Relaxed point defects in PdGe64 (R-3m)

Each is one defect in a periodic cell, named by the atoms that it adds and removes. Nearby atoms may have rearranged, and its site needn't be the most stable one. Unless it was free, the lattice is the bulk crystal's, which may come from another functional.

One interstitial F atom (FGe64Pd, atomic moments summing to 0.6 μB), loosely relaxed in HSE06:
66
Lattice="8.0602 4.6536 6.5719 -8.0602 4.6536 6.5719 0 -9.3071 6.5719" pbc="T T T"
Pd -0.259 0.088 0.257
Ge 0 -2.371 2.888
Ge 2.009 1.173 2.87
Ge -2.082 1.12 2.991
Ge -0.014 -0.029 3.674
Ge 0.186 -6.862 6.065
Ge 0.001 -0.016 6.141
Ge 5.987 3.268 6.088
Ge -2.032 -3.475 6.161
Ge 2.01 -3.495 6.174
Ge -4.051 0.003 6.189
Ge 4.004 -0.007 6.171
Ge -6.009 3.481 6.151
Ge -2.023 3.482 6.187
Ge 1.988 3.474 6.171
Ge -0.009 -4.609 7.019
Ge -2.026 -1.155 6.975
Ge 1.999 -1.18 6.972
Ge -4.028 2.321 7.026
Ge -0.021 2.299 6.978
Ge 3.967 2.298 7.027
F -1.974 -5.949 7.749
Ge -4.045 -4.663 9.447
Ge 4.012 -4.678 9.43
Ge -6.037 -1.158 9.423
Ge -2.014 -1.167 9.442
Ge 1.998 -1.169 9.428
Ge 6.042 -1.168 9.45
Ge -0.011 2.306 9.435
Ge -2.036 5.794 9.421
Ge 2.008 5.813 9.447
Ge -0.007 -4.655 9.49
Ge -4.044 2.32 9.481
Ge 4.009 2.303 9.48
Ge -4.038 -2.337 10.238
Ge 4.007 -2.349 10.219
Ge -0.017 4.641 10.233
Ge -2.04 -5.824 10.312
Ge 2.003 -5.822 10.287
Ge -0.006 -2.33 10.281
Ge -6.052 1.143 10.293
Ge 1.986 1.142 10.273
Ge -2.026 1.153 10.282
Ge 6.03 1.152 10.279
Ge 3.973 4.614 10.316
Ge -4.051 4.652 10.281
Ge -3.95 -2.307 12.688
Ge -0.012 -2.32 12.739
Ge 3.891 -2.308 12.662
Ge -2.021 1.158 12.745
Ge 1.989 1.159 12.731
Ge -0.006 4.579 12.69
Ge -2 -3.506 13.544
Ge -5.937 -3.444 13.544
Ge -4.041 -0.004 13.546
Ge 3.996 0.01 13.547
Ge 1.964 -3.516 13.558
Ge -0.018 -0.004 13.575
Ge -2.042 3.485 13.558
Ge 2.014 3.474 13.55
Ge 0.034 6.868 13.575
Ge 5.929 -3.118 13.713
Ge -0.011 -0.014 16.039
Ge -2.043 -1.195 16.805
Ge 2.008 -1.172 16.842
Ge 0.021 2.332 16.791

One interstitial F atom (FGe64Pd, charge -1), relaxed in HSE06:
66
Lattice="8.0602 4.6536 6.5719 -8.0602 4.6536 6.5719 0 -9.3071 6.5719" pbc="T T T"
Ge 0.004 -2.333 2.874
Ge -2.03 1.167 2.867
Ge 2.033 1.159 2.871
Ge -0.004 0.012 3.665
Ge 2.074 -3.507 6.125
Ge -0.012 0.018 6.124
Ge 0.002 -6.797 6.201
Ge -2.046 -3.481 6.15
Ge -4.034 -0.01 6.168
Ge 3.983 -0.041 6.186
Ge -5.914 3.438 6.173
Ge 5.908 3.424 6.175
Ge -2.005 3.498 6.165
Ge 2.012 3.496 6.171
Ge -2.023 -1.16 6.976
Ge 1.942 -1.208 7
Ge -3.962 2.287 7.034
Ge -0.002 2.326 6.966
Ge 3.955 2.265 7.033
Ge 0.01 -4.475 7.067
F 0.07 -2.332 7.76
Ge -4.015 -4.651 9.431
Ge 4.016 -4.652 9.43
Ge -6.047 -1.168 9.429
Ge -2.013 -1.16 9.45
Ge 6.056 -1.158 9.433
Ge 0.002 2.317 9.437
Ge -2.028 5.803 9.44
Ge 2.026 5.81 9.435
Ge 0.004 -4.655 9.518
Ge 2.03 -1.151 9.464
Ge -4.013 2.328 9.486
Ge 4.027 2.332 9.482
Ge -0.002 4.65 10.246
Ge -2.019 -5.828 10.279
Ge 2.017 -5.835 10.285
Ge -4.032 -2.324 10.251
Ge 0.004 -2.31 10.302
Ge 4.039 -2.32 10.252
Ge -6.037 1.149 10.251
Ge -2.008 1.151 10.297
Ge 2.013 1.162 10.289
Ge 6.043 1.158 10.269
Ge -4.034 4.653 10.299
Ge 4.027 4.661 10.282
Ge -3.999 -2.326 12.708
Ge 4.005 -2.314 12.708
Ge 2.002 1.167 12.75
Ge -0.009 4.628 12.707
Ge -0.001 -2.31 12.762
Ge -1.988 1.165 12.76
Ge -4.005 -0.013 13.536
Ge 4.018 0.002 13.541
Ge -2.032 3.496 13.547
Ge 2.005 3.493 13.546
Ge -2.011 -3.493 13.557
Ge 2.008 -3.487 13.552
Ge 5.977 -3.464 13.565
Ge -5.992 -3.448 13.568
Ge 0.005 0 13.617
Ge -0.01 6.924 13.562
Ge 0.001 0.005 16.095
Ge -2.06 -1.187 16.848
Ge 2.053 -1.183 16.851
Ge -0.002 2.364 16.876
Pd -0.009 0.027 19.214
